Relaxed surfaces of NiAl3Si2O10 (Pca21)

Miller indices refer to the conventional cell with roughly a = 14.9 Å, b = 5.8 Å, c = 7.7 Å. A slab's termination, or an adsorbate's site, needn't be the most stable one. Unless it was free, the lattice is the bulk crystal's, which may come from another functional.

A (001) slab (12 Al, 4 Ni, 40 O and 8 Si atoms, net moment 4 μB), relaxed in r2SCAN with the first 24 atoms held:
64
Lattice="5.779 0 0 0 15.0022 0 0 0 22.1468" pbc="T T F"
O 2.905 6.697 8.392
O 2.874 14.198 8.392
O 5.756 6.66 8.589
O 0.023 14.161 8.589
Si 0.013 0.719 9.106
Al 2.923 0.826 9.075
Si 5.766 8.22 9.106
Al 2.856 8.327 9.075
O 4.275 4.679 9.619
O 1.504 12.18 9.619
O 1.548 4.634 9.655
O 4.231 12.135 9.655
O 1.389 0.885 9.97
O 4.44 0.916 10.023
O 1.339 8.417 10.023
O 4.39 8.386 9.97
Si 2.916 4.469 10.528
Si 2.863 11.97 10.528
Al 0.027 4.575 10.558
Al 5.752 12.076 10.558
O 2.964 2.908 11.042
O 2.815 10.409 11.042
O 0 2.946 11.239
O 0 10.447 11.239
O 1.517 2.829 5.825
O 4.248 2.879 5.826
O 4.265 10.331 5.824
O 1.534 10.382 5.825
Al -0.001 2.938 6.63
Si 2.875 3.019 6.636
Al 0.003 10.44 6.63
Si 2.908 10.52 6.635
O 2.907 4.654 7.159
O 2.876 12.154 7.16
O 5.739 4.649 7.282
O 0.044 12.152 7.28
O 5.751 1.732 7.905
Ni 1.449 5.598 7.913
O 0.031 9.236 7.907
Ni 4.333 13.099 7.913
O 2.901 2.127 7.98
Al 4.307 5.53 8.013
O 2.88 9.625 7.977
Al 1.475 13.03 8.014
Al 4.392 1.774 11.624
Al 1.389 9.275 11.624
Ni 1.472 1.85 11.709
O 2.902 5.475 11.736
O 5.766 5.875 11.656
Ni 4.31 9.352 11.71
O 2.872 12.979 11.734
O 0.012 13.375 11.657
O 2.951 0.897 12.348
O 2.83 8.398 12.348
O 0.015 0.904 12.473
O 5.766 8.406 12.474
Al 2.884 6.687 13.004
Si 5.745 6.77 12.998
Al 2.897 14.188 13.004
Si 0.035 14.27 12.999
O 1.347 6.633 13.797
O 4.395 6.585 13.822
O 1.385 14.087 13.823
O 4.433 14.133 13.797

A (001) slab (12 Al, 4 Ni, 40 O and 8 Si atoms, net moment 4 μB), relaxed in r2SCAN with the first 20 atoms held:
64
Lattice="5.779 0 0 0 15.0022 0 0 0 22.1468" pbc="T T F"
O 4.395 6.585 5.825
O 1.385 14.087 5.824
O 1.347 6.633 5.85
O 4.433 14.133 5.85
Al 2.884 6.687 6.643
Si 5.745 6.77 6.649
Al 2.897 14.188 6.643
Si 0.035 14.27 6.648
O 0.015 0.904 7.173
O 5.766 8.406 7.172
O 2.951 0.897 7.298
O 2.83 8.398 7.299
Ni 1.472 1.85 7.938
O 2.902 5.475 7.91
Ni 4.31 9.352 7.937
O 2.872 12.979 7.913
Al 4.392 1.774 8.023
O 5.766 5.875 7.991
Al 1.389 9.275 8.023
O 0.012 13.375 7.99
O 5.75 2.975 8.312
O 0.031 10.476 8.312
O 2.962 2.921 8.515
O 2.819 10.423 8.514
Al 0.019 4.573 9.05
Al 5.761 12.074 9.05
Si 2.888 4.464 9.098
Si 2.891 11.966 9.099
O 1.382 0.905 9.735
O 4.431 0.912 9.705
O 1.35 8.413 9.705
O 4.398 8.406 9.735
O 1.527 4.597 10.003
O 4.261 4.636 10.019
O 1.518 12.135 10.02
O 4.252 12.098 10.003
Si 0.018 0.752 10.642
Si 5.763 8.254 10.642
Al 2.901 0.857 10.689
Al 2.88 8.358 10.689
O 5.74 6.693 11.202
O 0.04 14.194 11.202
O 2.936 6.726 11.373
O 2.844 14.227 11.373
Al 4.311 5.511 11.65
Al 1.469 13.012 11.651
O 5.756 1.771 11.831
O 2.896 2.148 11.773
Ni 1.453 5.602 11.777
O 0.024 9.272 11.831
O 2.884 9.649 11.773
Ni 4.327 13.103 11.777
O 5.742 4.639 12.388
O 0.038 12.14 12.389
O 2.91 4.658 12.524
O 2.87 12.159 12.524
Al 0.003 2.969 13.108
Si 2.875 3.052 13.106
Al 5.777 10.47 13.108
Si 2.906 10.553 13.107
O 1.518 2.876 13.921
O 4.251 2.922 13.913
O 1.529 10.423 13.913
O 4.262 10.376 13.922

A (001) slab with H added as an adsorbate (12 Al, 1 H, 4 Ni, 40 O and 8 Si atoms, net moment 5 μB), relaxed in r2SCAN with the first 20 atoms held:
65
Lattice="5.779 0 0 0 15.0022 0 0 0 22.1468" pbc="T T F"
O 1.517 2.829 5.825
O 4.248 2.879 5.826
O 4.265 10.331 5.824
O 1.534 10.382 5.825
Al -0.001 2.938 6.63
Si 2.875 3.019 6.636
Al 0.003 10.44 6.629
Si 2.908 10.52 6.635
O 2.907 4.654 7.159
O 2.876 12.154 7.16
O 5.739 4.649 7.282
O 0.044 12.152 7.28
O 5.751 1.732 7.905
Ni 1.449 5.598 7.913
O 0.031 9.236 7.907
Ni 4.333 13.099 7.913
O 2.901 2.127 7.98
Al 4.307 5.53 8.013
O 2.88 9.625 7.977
Al 1.475 13.03 8.014
O 2.934 6.723 8.302
O 2.847 14.236 8.273
O 5.746 6.67 8.5
O 0.035 14.178 8.496
Al 2.882 0.817 9.029
Al 2.9 8.326 9.035
Si 0.007 0.715 9.086
Si 5.768 8.213 9.088
O 1.512 4.624 9.711
O 4.252 4.667 9.682
O 4.25 12.141 9.726
O 1.532 12.221 9.68
O 1.37 0.868 9.992
O 4.411 0.867 10.007
O 1.371 8.349 10.024
O 4.407 8.336 9.996
Si 2.881 4.486 10.6
Si 2.879 11.97 10.627
Al 0.002 4.599 10.671
Al 0 12.152 10.668
O 2.936 2.949 11.205
O 2.784 10.42 11.167
O 5.713 2.97 11.354
O 0.114 10.564 11.374
Al 4.35 1.749 11.637
Al 1.364 9.318 11.606
Ni 4.399 9.363 11.741
O 0.002 13.475 11.72
Ni 1.427 1.853 11.762
O 2.901 5.545 11.764
O 0 5.878 11.77
O 2.885 12.973 11.838
O 2.913 0.876 12.367
O 5.752 0.935 12.54
O 0.133 8.375 12.563
O 2.776 8.398 12.619
Si 0.029 6.792 13.102
Al 2.874 14.2 13.078
Si 0.011 14.318 13.088
Al 2.887 6.544 13.16
H 2.749 8.786 13.508
O 4.425 6.631 13.912
O 1.363 14.126 13.91
O 4.41 14.167 13.886
O 1.365 6.495 13.956

A (001) slab with H added as an adsorbate (12 Al, 1 H, 4 Ni, 40 O and 8 Si atoms, net moment 5 μB), relaxed in r2SCAN with the first 20 atoms held:
65
Lattice="5.779 0 0 0 15.0022 0 0 0 22.1468" pbc="T T F"
O 4.395 6.585 5.825
O 1.385 14.087 5.824
O 1.347 6.633 5.85
O 4.433 14.133 5.85
Al 2.884 6.687 6.643
Si 5.745 6.77 6.649
Al 2.897 14.188 6.643
Si 0.035 14.27 6.648
O 0.015 0.904 7.173
O 5.766 8.406 7.172
O 2.951 0.897 7.298
O 2.83 8.398 7.299
Ni 1.472 1.85 7.938
O 2.902 5.475 7.91
Ni 4.31 9.352 7.937
O 2.872 12.979 7.913
Al 4.392 1.774 8.023
O 5.766 5.875 7.991
Al 1.389 9.275 8.023
O 0.012 13.375 7.99
O 5.748 2.973 8.316
O 0.033 10.484 8.294
O 2.969 2.918 8.515
O 2.815 10.426 8.514
Al 0.022 4.575 9.048
Al 5.76 12.069 9.045
Si 2.887 4.46 9.099
Si 2.889 11.966 9.099
O 1.395 0.893 9.724
O 4.435 0.902 9.698
O 1.336 8.418 9.709
O 4.397 8.463 9.721
O 1.525 4.567 10.006
O 4.266 4.621 10.037
O 1.516 12.143 10.021
O 4.252 12.106 10.003
Si 0.027 0.742 10.616
Si 5.741 8.23 10.641
Al 2.907 0.854 10.686
Al 2.881 8.409 10.682
O 5.678 6.679 11.185
O 0.042 14.207 11.222
O 2.985 6.82 11.386
O 2.844 14.226 11.367
Al 4.25 5.583 11.617
O 2.871 9.729 11.738
Al 1.466 13.011 11.651
O 0.001 1.804 11.776
O 2.917 2.13 11.786
Ni 1.506 5.608 11.754
Ni 4.322 13.104 11.778
O 0.02 9.232 11.852
O 0.032 12.133 12.383
O 3.026 4.631 12.576
O 5.666 4.654 12.632
O 2.865 12.191 12.556
Si 2.928 3.048 13.116
Al 5.771 10.456 13.095
Si 2.898 10.574 13.104
Al 5.778 2.802 13.174
H 5.64 5.043 13.521
O 1.54 2.883 13.919
O 1.523 10.426 13.912
O 4.255 10.375 13.917
O 4.26 2.757 13.978

A (001) slab with H added as an adsorbate (12 Al, 1 H, 4 Ni, 40 O and 8 Si atoms, net moment 5 μB), relaxed in r2SCAN with the first 20 atoms held:
65
Lattice="5.779 0 0 0 15.0022 0 0 0 22.1468" pbc="T T F"
O 1.517 2.829 5.825
O 4.248 2.879 5.826
O 4.265 10.331 5.824
O 1.534 10.382 5.825
Al -0.001 2.938 6.63
Si 2.875 3.019 6.636
Al 0.003 10.44 6.629
Si 2.908 10.52 6.635
O 2.907 4.654 7.159
O 2.876 12.154 7.16
O 5.739 4.649 7.282
O 0.044 12.152 7.28
O 5.751 1.732 7.905
Ni 1.449 5.598 7.913
O 0.031 9.236 7.907
Ni 4.333 13.099 7.913
O 2.901 2.127 7.98
Al 4.307 5.53 8.013
O 2.88 9.625 7.977
Al 1.475 13.03 8.014
O 2.934 6.733 8.271
O 2.848 14.222 8.306
O 5.743 6.681 8.475
O 0.036 14.164 8.503
Al 2.885 0.83 9.045
Al 2.899 8.313 9.026
Si 0.009 0.714 9.085
Si 5.772 8.207 9.079
O 1.508 4.643 9.727
O 4.248 4.722 9.681
O 1.538 12.175 9.702
O 4.269 12.158 9.756
O 1.368 0.824 9.987
O 4.418 0.839 10.017
O 1.369 8.351 10.003
O 4.411 8.359 9.988
Si 2.888 4.486 10.618
Si 2.898 11.961 10.628
Al 5.766 4.591 10.69
Al 0.012 12.057 10.669
O 2.979 2.945 11.149
O 2.842 10.413 11.182
O 5.649 3.004 11.403
O 0.075 10.446 11.361
Al 4.34 1.785 11.644
Al 1.427 9.213 11.636
Ni 1.423 1.836 11.744
O 2.888 5.506 11.817
O 5.771 5.912 11.754
Ni 4.352 9.32 11.763
O 0.081 13.297 11.842
O 2.858 12.954 11.859
O 2.99 0.838 12.429
O 2.857 8.367 12.392
O 0.03 8.395 12.541
O 5.672 0.833 12.578
Al 2.952 14.215 13.015
Al 2.9 6.686 13.092
Si 5.765 6.78 13.101
Si 5.665 14.292 13.054
O 1.366 6.641 13.91
O 4.41 6.611 13.93
O 4.394 13.982 13.975
O 1.35 14.089 13.966
H 1.32 14.411 14.874

A (001) slab with H added as an adsorbate (12 Al, 1 H, 4 Ni, 40 O and 8 Si atoms, net moment 5 μB), relaxed in r2SCAN with the first 20 atoms held:
65
Lattice="5.779 0 0 0 15.0022 0 0 0 22.1468" pbc="T T F"
O 4.395 6.585 5.825
O 1.385 14.087 5.824
O 1.347 6.633 5.85
O 4.433 14.133 5.85
Al 2.884 6.687 6.643
Si 5.745 6.77 6.649
Al 2.897 14.188 6.643
Si 0.035 14.27 6.648
O 0.015 0.904 7.173
O 5.766 8.406 7.172
O 2.951 0.897 7.298
O 2.83 8.398 7.299
Ni 1.472 1.85 7.938
O 2.902 5.475 7.91
Ni 4.31 9.352 7.937
O 2.872 12.979 7.913
Al 4.392 1.774 8.023
O 5.766 5.875 7.991
Al 1.389 9.275 8.023
O 0.012 13.375 7.99
O 5.747 2.97 8.321
O 0.032 10.482 8.292
O 2.968 2.912 8.516
O 2.814 10.429 8.493
Al 5.759 12.065 9.041
Si 2.888 4.462 9.097
Al 0.018 4.58 9.059
Si 2.889 11.956 9.092
O 1.379 0.906 9.743
O 4.429 0.92 9.734
O 1.35 8.424 9.712
O 4.391 8.468 9.724
O 1.529 4.554 9.997
O 4.256 4.611 10.029
O 1.516 12.125 10.017
O 4.25 12.092 9.999
Si 0.023 0.712 10.641
Si 5.746 8.245 10.633
Al 2.892 0.809 10.679
Al 2.888 8.349 10.704
O 5.692 6.702 11.162
O 0.042 14.168 11.197
O 3.005 6.76 11.413
O 2.832 14.202 11.375
Al 4.324 5.546 11.654
Al 1.466 12.973 11.651
O 2.838 2.056 11.845
Ni 1.461 5.584 11.754
O 0.017 9.259 11.837
O 2.871 9.662 11.776
Ni 4.32 13.069 11.777
O 0.01 1.708 11.87
O 5.671 4.593 12.441
O 0.038 12.119 12.408
O 2.995 4.591 12.591
O 2.858 12.146 12.555
Al 5.711 2.97 13.026
Si 3.009 3.048 13.063
Al 5.771 10.442 13.11
Si 2.895 10.536 13.119
O 1.521 10.399 13.937
O 4.255 10.362 13.939
O 4.273 2.74 13.994
O 1.542 2.829 13.963
H 1.581 3.055 14.897

A (001) slab with H added as an adsorbate (12 Al, 1 H, 4 Ni, 40 O and 8 Si atoms, net moment 5 μB), relaxed in r2SCAN with the first 20 atoms held:
65
Lattice="5.779 0 0 0 15.0022 0 0 0 22.1468" pbc="T T F"
O 4.395 6.585 5.825
O 1.385 14.087 5.824
O 1.347 6.633 5.85
O 4.433 14.133 5.85
Al 2.884 6.687 6.643
Si 5.745 6.77 6.649
Al 2.897 14.188 6.643
Si 0.035 14.27 6.648
O 0.015 0.904 7.173
O 5.766 8.406 7.172
O 2.951 0.897 7.298
O 2.83 8.398 7.299
Ni 1.472 1.85 7.938
O 2.902 5.475 7.91
Ni 4.31 9.352 7.937
O 2.872 12.979 7.913
Al 4.392 1.774 8.023
O 5.766 5.875 7.991
Al 1.389 9.275 8.023
O 0.012 13.375 7.99
O 5.748 2.981 8.293
O 0.034 10.471 8.322
O 2.966 2.927 8.496
O 2.815 10.412 8.517
Al 0.021 4.562 9.038
Si 2.89 4.454 9.09
Si 2.893 11.965 9.098
Al 5.763 12.082 9.06
O 4.433 0.923 9.711
O 1.392 0.962 9.724
O 1.344 8.413 9.725
O 4.398 8.428 9.763
O 1.529 4.594 9.999
O 4.263 4.628 10.015
O 1.525 12.115 10.025
O 4.251 12.056 10.002
Si 0.036 0.743 10.633
Al 2.895 0.846 10.704
Si 5.76 8.221 10.65
Al 2.875 8.317 10.679
O 5.736 6.67 11.201
O 0.091 14.204 11.167
O 2.944 6.703 11.375
O 2.785 14.26 11.415
Al 4.313 5.474 11.646
Al 1.465 13.044 11.652
O 5.763 1.763 11.832
O 2.909 2.167 11.77
Ni 1.457 5.571 11.773
Ni 4.327 13.087 11.771
O 0.026 9.203 11.889
O 2.828 9.55 11.853
O 5.743 4.623 12.404
O 0.137 12.091 12.441
O 2.917 4.653 12.551
O 2.769 12.09 12.592
Al 5.734 10.488 13.036
Al 0.009 2.941 13.106
Si 2.883 3.036 13.115
Si 2.951 10.565 13.064
O 1.524 2.868 13.937
O 4.259 2.912 13.933
O 1.529 10.28 14.023
O 4.26 10.331 13.951
H 1.614 9.667 14.759

A (001) slab with H added as an adsorbate (12 Al, 1 H, 4 Ni, 40 O and 8 Si atoms, net moment 1.1 μB), relaxed in r2SCAN with the first 20 atoms held:
65
Lattice="5.779 0 0 0 15.0022 0 0 0 22.1468" pbc="T T F"
O 1.517 2.829 5.825
O 4.248 2.879 5.826
O 4.265 10.331 5.824
O 1.534 10.382 5.825
Al -0.001 2.938 6.63
Si 2.875 3.019 6.636
Al 0.003 10.44 6.629
Si 2.908 10.52 6.635
O 2.907 4.654 7.159
O 2.876 12.154 7.16
O 5.739 4.649 7.282
O 0.044 12.152 7.28
O 5.751 1.732 7.905
Ni 1.449 5.598 7.913
O 0.031 9.236 7.907
Ni 4.333 13.099 7.913
O 2.901 2.127 7.98
Al 4.307 5.53 8.013
O 2.88 9.625 7.977
Al 1.475 13.03 8.014
O 2.934 6.733 8.27
O 2.849 14.222 8.306
O 5.743 6.681 8.475
O 0.036 14.163 8.503
Al 2.885 0.83 9.046
Al 2.897 8.312 9.024
Si 0.011 0.714 9.086
Si 5.771 8.206 9.077
O 1.51 4.642 9.726
O 4.25 4.722 9.681
O 4.259 12.138 9.737
O 1.533 12.189 9.716
O 1.369 0.822 9.991
O 4.42 0.842 10.012
O 1.368 8.351 10.003
O 4.41 8.359 9.987
Si 2.89 4.482 10.617
Si 2.9 11.964 10.632
Al 5.768 4.587 10.69
Al 5.775 12.059 10.663
O 2.985 2.944 11.151
O 2.838 10.412 11.183
O 5.656 3.002 11.403
O 0.07 10.446 11.359
Al 4.349 1.779 11.64
Al 1.424 9.214 11.632
Ni 1.433 1.835 11.759
O 2.886 5.507 11.814
O 5.769 5.912 11.751
Ni 4.348 9.32 11.757
O 5.74 13.294 11.835
O 2.894 12.946 11.872
O 3.021 0.831 12.429
O 2.856 8.368 12.39
O 0.024 8.397 12.537
O 5.654 0.829 12.579
Al 2.84 14.228 13.021
Si 0.064 14.307 13.049
Al 2.898 6.684 13.089
Si 5.762 6.78 13.098
O 1.364 6.65 13.906
O 4.408 6.615 13.928
O 1.369 14.078 13.943
O 4.419 14.014 14.001
H 4.506 13.397 14.734

A (001) slab (12 Al, 4 Ni, 40 O and 8 Si atoms, net moment 4 μB), relaxed in r2SCAN with the first 20 atoms held:
64
Lattice="5.779 0 0 0 15.0022 0 0 0 22.1468" pbc="T T F"
O 1.517 2.829 5.825
O 4.248 2.879 5.826
O 4.265 10.331 5.824
O 1.534 10.382 5.825
Al -0.001 2.938 6.63
Si 2.875 3.019 6.636
Al 0.003 10.44 6.629
Si 2.908 10.52 6.635
O 2.907 4.654 7.159
O 2.876 12.154 7.16
O 5.739 4.649 7.282
O 0.044 12.152 7.28
O 5.751 1.732 7.905
Ni 1.449 5.598 7.913
O 0.031 9.236 7.907
Ni 4.333 13.099 7.913
O 2.901 2.127 7.98
Al 4.307 5.53 8.013
O 2.88 9.625 7.977
Al 1.475 13.03 8.014
O 2.935 6.725 8.295
O 2.847 14.227 8.294
O 5.741 6.674 8.497
O 0.041 14.174 8.497
Al 2.884 0.822 9.035
Al 2.897 8.322 9.035
Si 0.01 0.714 9.085
Si 5.772 8.216 9.085
O 1.513 4.636 9.718
O 4.245 4.678 9.691
O 4.27 12.138 9.723
O 1.536 12.179 9.695
O 1.371 0.861 9.992
O 4.414 0.86 10.006
O 1.367 8.36 10.007
O 4.411 8.362 9.992
Si 2.876 4.498 10.624
Si 2.905 11.998 10.628
Al 5.778 4.602 10.675
Al 0.004 12.102 10.679
O 2.937 2.938 11.185
O 2.845 10.437 11.186
O 5.717 2.971 11.36
O 0.064 10.47 11.361
Al 4.357 1.75 11.637
Al 1.425 9.25 11.637
Ni 1.435 1.851 11.76
O 2.885 5.516 11.815
O 5.764 5.891 11.761
Ni 4.347 9.35 11.76
O 2.896 13.013 11.824
O 0.019 13.391 11.766
O 2.924 0.884 12.374
O 2.858 8.382 12.373
O 5.761 0.902 12.511
O 0.02 8.401 12.509
Al 2.896 6.712 13.092
Si 5.759 6.796 13.093
Al 2.885 14.216 13.096
Si 0.023 14.299 13.097
O 4.406 6.626 13.916
O 1.361 6.663 13.891
O 1.375 14.133 13.921
O 4.42 14.168 13.895
